Relaxed crystal structures

SbSe (P-3m1), relaxed in r2SCAN+D4:
{"group": "P-3m1", "cell": {"a": 4.076, "c": 23.572}, "sites": [["Sb", "2c", 0, 0, 0.1248], ["Sb", "2d", "1/3", "2/3", 0.282], ["Sb", "2d", "1/3", "2/3", 0.5342], ["Se", "2c", 0, 0, 0.347], ["Se", "2d", "1/3", "2/3", 0.0605], ["Se", "2d", "1/3", "2/3", 0.7962]]}

HgSe (F-43m), relaxed in r2SCAN+D4:
{"group": "F-43m", "cell": {"a": 6.159}, "sites": [["Hg", "4a", 0, 0, 0], ["Se", "4c", 0.25, 0.25, 0.25]]}

HgSe (F-43m), relaxed in vdW-DF3-opt2:
{"group": "F-43m", "cell": {"a": 6.199}, "sites": [["Hg", "4a", 0, 0, 0], ["Se", "4c", 0.25, 0.25, 0.25]]}

HgSe (P-3m1), relaxed in r2SCAN+D4:
{"group": "P-3m1", "cell": {"a": 4.46, "c": 6.715}, "sites": [["Hg", "2d", "1/3", "2/3", 0.7963], ["Se", "2d", "1/3", "2/3", 0.2702]]}

PtSe (P42/mmc), relaxed in r2SCAN+D4:
{"group": "P4_2/mmc", "cell": {"a": 3.651, "c": 6.43}, "sites": [["Pt", "2c", 0, 0.5, 0], ["Se", "2e", 0, 0, 0.25]]}

AuSe (C2/m), relaxed in r2SCAN+D4:
{"group": "C2/m", "cell": {"a": 8.493, "b": 3.685, "c": 6.354, "beta": 105.29}, "sites": [["Au", "2a", 0, 0, 0], ["Au", "2d", 0, 0.5, 0.5], ["Se", "4i", 0.8448, 0, 0.2707]]}

HgSe (C2/c), relaxed in r2SCAN+D4:
{"group": "C2/c", "cell": {"a": 4.585, "b": 7.162, "c": 20.554, "beta": 100.99}, "sites": [["Hg", "4a", 0, 0, 0], ["Hg", "8f", 0.4668, 0.15, 0.337], ["Se", "4e", 0, 0.8919, 0.25], ["Se", "8f", 0.5874, 0.8732, 0.4145]]}

AuSe (P21/c), relaxed in r2SCAN+D4:
{"group": "P2_1/c", "cell": {"a": 6.518, "b": 4.524, "c": 6.662, "beta": 113.08}, "sites": [["Au", "2a", 0, 0, 0], ["Au", "2d", 0.5, 0, 0.5], ["Se", "4e", 0.2713, 0.3664, 0.2206]]}

AgSe (R-3m), relaxed in r2SCAN+D4:
{"group": "R-3m", "cell": {"a": 4.452, "c": 17.319}, "sites": [["Ag", "6c", 0, 0, 0.2393], ["Se", "6c", 0, 0, 0.0726]]}

Li2Se2 (P63/mmc), relaxed in r2SCAN+D4:
{"group": "P6_3/mmc", "cell": {"a": 4.174, "c": 10.18}, "sites": [["Li", "2a", 0, 0, 0], ["Li", "2c", "1/3", "2/3", 0.25], ["Se", "4f", "1/3", "2/3", 0.6306]]}

Li2Se2 (C2/m), relaxed in r2SCAN+D4:
{"group": "C2/m", "cell": {"a": 5.944, "b": 6.372, "c": 14.1, "beta": 78.52}, "sites": [["Li", "4g", 0, 0.2521, 0], ["Li", "8j", -0.0725, 0.2294, 0.2129], ["Se", "4i", 0.7018, 0, 0.1061], ["Se", "4i", 0.1606, 0, 0.3004], ["Se", "4i", 0.8767, 0, 0.4423]]}

HgSe (P42/mnm), relaxed in r2SCAN+D4:
{"group": "P4_2/mnm", "cell": {"a": 7.499, "c": 4.374}, "sites": [["Hg", "4f", 0.184, 0.184, 0], ["Se", "4g", 0.1794, 0.8206, 0]]}

Li2Se2 (R-3m), relaxed in r2SCAN+D4:
{"group": "R-3m", "cell": {"a": 4.361, "c": 16.627}, "sites": [["Li", "6c", 0, 0, 0.2553], ["Se", "6c", 0, 0, 0.0727]]}

Li2Se2 (P63/mmc), relaxed in r2SCAN+D4:
{"group": "P6_3/mmc", "cell": {"a": 4.07, "c": 5.344}, "sites": [["Li", "2c", "1/3", "2/3", 0.25], ["Se", "2a", 0, 0, 0]]}
